Relaxed point defects in Bi2OSe2 (P4/nmm)

Each is one defect in a periodic cell, named by the atoms that it adds and removes. Nearby atoms may have rearranged, and its site needn't be the most stable one. Unless it was free, the lattice is the bulk crystal's, which may come from another functional.

Ca in place of one Bi atom (Bi31CaO16Se32, charge -1), relaxed in r2SCAN+rVV10:
80
Lattice="8.0802 8.0802 0 -8.0802 8.0802 0 0 0 14.6206" pbc="T T T"
O -5.04 5.042 0.014
O -1.023 5.048 0.013
O 3.042 5.054 0.015
O -3.029 7.055 0.002
O 5.045 7.057 0.002
O 3.032 9.086 0
O -3.026 11.118 0.004
O 5.043 11.114 0.003
O -1.022 13.126 0.014
Ca 1.005 1.006 1.17
Bi -3.034 5.049 1.233
Bi 1.009 5.019 1.209
Bi -3.063 9.089 1.209
Bi 1.01 9.087 1.203
Bi 5.08 9.089 1.209
Bi -3.034 13.124 1.234
Bi 1.007 13.158 1.211
Se -1 3.006 2.674
Se 3.006 3.007 2.673
Se -5.072 7.08 2.675
Se -1.011 7.071 2.678
Se 3.017 7.071 2.682
Se 7.084 7.086 2.674
Se -1.013 11.097 2.681
Se 3.015 11.097 2.681
Bi -1.009 3.025 5.309
Bi -5.049 7.062 5.305
Bi -1.009 7.061 5.313
Bi 3.03 7.06 5.311
Bi -5.047 11.108 5.303
Bi -1.009 11.108 5.314
Bi 3.029 11.107 5.312
Bi -1.008 15.144 5.309
Se -3.04 5.043 5.836
Se 1.001 5.042 5.847
Se 5.041 5.044 5.835
Se -3.042 9.085 5.841
Se 5.04 9.084 5.846
Se 1 13.126 5.85
Se 1.003 1.006 5.885
Se 1.002 9.084 5.851
Se -1 3.028 8.769
Se -5.041 7.074 8.771
Se -0.999 7.069 8.761
Se 3.039 7.068 8.765
Se -5.041 11.107 8.769
Se -0.999 11.109 8.762
Se 3.039 11.111 8.763
Se -1.002 15.151 8.768
Bi 1.008 1.009 9.301
Bi -3.024 5.052 9.306
Bi 1.009 5.051 9.291
Bi -3.019 9.089 9.292
Bi 1.005 9.09 9.307
Bi 5.055 9.09 9.294
Bi -3.021 13.13 9.307
Bi 1.009 13.13 9.29
Se -3.022 5.049 11.94
Se 1.021 5.066 11.924
Se -7.063 9.09 11.95
Se -3.008 9.091 11.923
Se 1.015 9.088 11.939
Se 5.039 9.086 11.925
Se -3.022 13.13 11.938
Se 1.021 13.111 11.923
Bi -0.999 3.005 13.431
Bi 2.997 3 13.428
Bi -5.076 7.085 13.43
Bi -1.023 7.061 13.408
Bi 3.034 7.057 13.41
Bi 7.082 7.083 13.431
Bi -1.025 11.112 13.408
Bi 3.03 11.111 13.409
O 1.01 3.078 14.602
O 1.007 7.059 14.608
O -4.999 9.088 14.61
O -1.018 9.087 14.619
O 7.017 9.087 14.614
O 1.007 11.111 14.608
O 1.009 15.094 14.605

Ca in place of one Bi atom (Bi31CaO16Se32, charge +1), loosely relaxed in r2SCAN+rVV10:
80
Lattice="8.0802 8.0802 0 -8.0802 8.0802 0 0 0 14.6206" pbc="T T T"
O -1.028 1.03 0.039
O -3.033 3.047 0.025
O -1.02 5.031 0.027
O 3.021 5.029 0.025
O 1.004 7.089 0.033
O -5.05 9.105 0.038
O -1.026 9.147 0.03
O 3.026 9.153 0.03
O -3.052 11.124 0.024
O 1.001 15.137 0.015
O -5.038 5.037 0.059
O -2.971 7.086 0.069
O 4.961 7.088 0.074
O -1.043 13.114 0.058
Bi 0.993 1.021 1.213
Bi 0.99 5.05 1.243
Bi 0.991 9.113 1.237
Bi 0.99 13.152 1.222
Bi -3.045 5.072 1.309
Bi 5.033 5.076 1.31
Bi -3.039 9.093 1.306
Bi 5.026 9.091 1.309
Se -1.024 3.047 2.71
Se 3.017 3.046 2.703
Se -5.022 7.082 2.666
Se -0.997 7.091 2.707
Se 2.997 7.087 2.709
Se 7.019 7.082 2.667
Se -1.044 11.107 2.709
Se 3.04 11.114 2.706
Bi -4.979 7.067 5.31
Bi 7.041 7.066 5.311
Bi -5.034 11.122 5.347
Bi -0.998 11.093 5.347
Bi 3.06 11.093 5.346
Bi -0.983 3.042 5.353
Bi -0.962 7.075 5.366
Bi 3.024 7.075 5.366
Se 1.039 13.142 5.701
Se -7.038 9.057 5.786
Se -2.984 5.034 5.862
Se 1.039 5.045 5.885
Se -2.997 9.094 5.869
Se 1.037 9.1 5.889
Se 5.069 9.093 5.865
Se -3.022 13.113 5.861
Se 7.046 7.045 8.518
Se -4.959 7.052 8.551
Se -0.969 7.076 8.79
Se 3.061 7.076 8.786
Ca -7.037 9.033 8.75
Se -0.978 11.113 8.828
Se 3.08 11.112 8.83
Bi 1.031 13.244 8.81
Se -0.944 2.992 8.853
Se -5.041 11.079 8.853
Bi -2.964 5.04 9.277
Bi 1.033 5.025 9.314
Bi 5.039 5.04 9.278
Bi -3.017 9.088 9.317
Bi 1.035 9.09 9.323
Bi 5.088 9.091 9.316
Se -7.085 8.181 11.567
Se 1.005 13.847 11.591
Se 1.014 5.038 11.966
Se -2.996 5.082 11.953
Se 5.023 5.078 11.953
Se -3.025 9.068 11.972
Se 1.015 9.136 11.965
Se 5.049 9.076 11.971
Bi -1.084 3.093 13.447
Bi -1.03 7.083 13.406
Bi 3.002 7.084 13.409
Bi 3.062 3.096 13.453
Bi -4.976 7.101 13.504
Bi 6.952 7.105 13.501
Bi -1.087 11.106 13.465
Bi 3.064 11.102 13.472
O 1.002 3.008 14.607
O 1 11.172 14.597

Ca in place of one Bi atom (Bi31CaO16Se32, charge +3), loosely relaxed in r2SCAN+rVV10:
80
Lattice="8.0802 8.0802 0 -8.0802 8.0802 0 0 0 14.6206" pbc="T T T"
O -1.044 5.036 0.042
O -5.062 5.074 0.02
O -3.042 7.079 0.041
O 0.982 7.08 0.044
O -5.072 9.095 0.018
O -1.046 9.128 0.038
O 3.008 9.134 0.048
O -3.079 11.122 0.045
O 5.019 11.128 0.044
O 3.001 5.02 0.054
O 4.937 7.074 0.124
O 7.025 9.104 0.052
O -1.06 13.108 0.096
Bi 0.982 1.002 1.2
Bi 0.98 13.112 1.224
Bi 0.952 5.019 1.273
Bi -3.06 5.056 1.334
Bi -3.075 9.077 1.301
Bi 0.943 9.065 1.266
Bi 4.979 9.095 1.337
Bi 4.96 5.006 1.374
Se -1.043 3.059 2.72
Se 3.015 3.056 2.71
Se -5.034 7.081 2.667
Se -1.016 7.091 2.691
Se 2.989 7.09 2.731
Se 7.012 7.084 2.669
Se -1.032 11.13 2.704
Se 3.013 11.134 2.672
Bi 3.114 3.119 5.344
Bi -4.903 7.128 5.3
Bi -0.934 7.116 5.346
Bi 7.069 7.135 5.258
Bi -0.986 11.12 5.342
Bi 3.131 11.111 5.299
Bi -0.967 3.104 5.358
Bi 3.058 7.117 5.386
Se -6.966 9.135 5.694
Se 1.101 13.182 5.698
Se -2.937 5.087 5.881
Se 1.089 5.088 5.919
Se -2.944 9.145 5.878
Se 5.144 9.125 5.935
Se 1.086 9.156 5.883
Se -2.932 13.206 5.92
Se -4.89 7.092 8.628
Ca -6.861 9.167 8.573
Bi 1.196 13.09 8.646
Se 3.135 11.147 8.708
Se -0.913 7.111 8.762
Se 3.118 7.12 8.81
Se 7.18 7.189 8.79
Se -0.923 11.159 8.786
Se -4.947 11.163 8.878
Se -0.864 2.991 8.973
Bi -2.9 5.078 9.296
Bi -2.957 9.094 9.309
Bi 1.031 9.099 9.342
Bi -3.027 13.12 9.346
Bi 1.035 5.061 9.355
Bi 5.031 9.141 9.377
Se 0.209 15.625 10.914
Se 1.013 13.48 11.512
Se -3.018 5.08 11.959
Se 1.003 5.065 11.996
Se 5.025 5.067 11.994
Se -3.044 9.085 11.951
Se 0.989 9.146 11.981
Se 5.013 9.087 11.995
Bi -1.041 7.067 13.404
Bi 2.961 7.058 13.443
Bi -1.115 3.093 13.477
Bi 3.051 3.096 13.477
Bi -4.974 7.04 13.503
Bi -1.095 11.086 13.472
Bi 3.039 11.053 13.488
Bi 6.87 7.029 13.626
O 0.98 3.002 14.616
O -7.099 7.098 14.582
O 0.988 11.172 14.607

Ca in place of one Bi atom (Bi31CaO16Se32, charge +2, atomic moments summing to 0.6 μB), loosely relaxed in r2SCAN+rVV10:
80
Lattice="8.0802 8.0802 0 -8.0802 8.0802 0 0 0 14.6206" pbc="T T T"
O -1.022 1.047 0.04
O -3.034 3.052 0.04
O -1.024 5.047 0.038
O 3.027 5.042 0.034
O 1.006 7.093 0.033
O -5.06 9.119 0.041
O -1.028 9.138 0.036
O 3.034 9.143 0.034
O -3.05 11.126 0.037
O 1 15.142 0.027
O -5.039 5.042 0.066
O -2.984 7.089 0.082
O 4.974 7.088 0.086
O -1.038 13.115 0.065
Bi 0.994 1.034 1.233
Bi 0.991 9.114 1.249
Bi 0.99 13.147 1.24
Bi -3.035 5.07 1.34
Bi 0.991 5.072 1.258
Bi 5.023 5.074 1.338
Bi -3.032 9.11 1.331
Bi 5.019 9.106 1.331
Se -1.023 3.055 2.712
Se 3.021 3.052 2.703
Se -5.018 7.093 2.661
Se -0.995 7.095 2.711
Se 3.001 7.091 2.716
Se 7.016 7.082 2.657
Se -1.043 11.102 2.701
Se 3.041 11.111 2.701
Bi -4.96 7.077 5.304
Bi 7.019 7.076 5.302
Bi -5.026 11.13 5.349
Bi -1.013 11.085 5.344
Bi 3.073 11.087 5.344
Bi -0.996 3.051 5.356
Bi -0.97 7.078 5.373
Bi 3.028 7.078 5.377
Se 1.033 13.148 5.641
Se -7.044 9.058 5.727
Se -2.99 5.037 5.866
Se 1.032 5.049 5.902
Se -3.001 9.099 5.885
Se 1.031 9.101 5.898
Se 5.067 9.099 5.886
Se -3.024 13.118 5.855
Se -4.954 7.055 8.544
Se 7.039 7.052 8.513
Ca -7.041 9.036 8.658
Bi 1.03 13.213 8.672
Se -0.968 7.08 8.802
Se 3.059 7.08 8.799
Se -0.975 11.117 8.812
Se 3.07 11.117 8.812
Se -0.946 2.995 8.864
Se -5.046 11.078 8.858
Bi -2.976 5.044 9.265
Bi 1.035 5.029 9.334
Bi -3.021 9.089 9.312
Bi 1.04 9.09 9.336
Bi 5.087 9.089 9.31
Bi -3.032 13.124 9.254
Se -7.093 7.997 11.46
Se 1.008 13.743 11.509
Se -3.046 5.099 11.947
Se 5.091 5.094 11.938
Se 1.016 5.043 11.975
Se -3.055 9.077 11.966
Se 1.018 9.142 11.976
Se 5.089 9.082 11.964
Bi -1.029 7.091 13.415
Bi 3.002 7.092 13.42
Bi -1.08 3.102 13.475
Bi 3.061 3.102 13.481
Bi -1.086 11.101 13.479
Bi 3.067 11.098 13.486
Bi -4.956 7.088 13.561
Bi 6.94 7.095 13.561
O 1.002 3.014 14.615
O 1.004 11.17 14.607
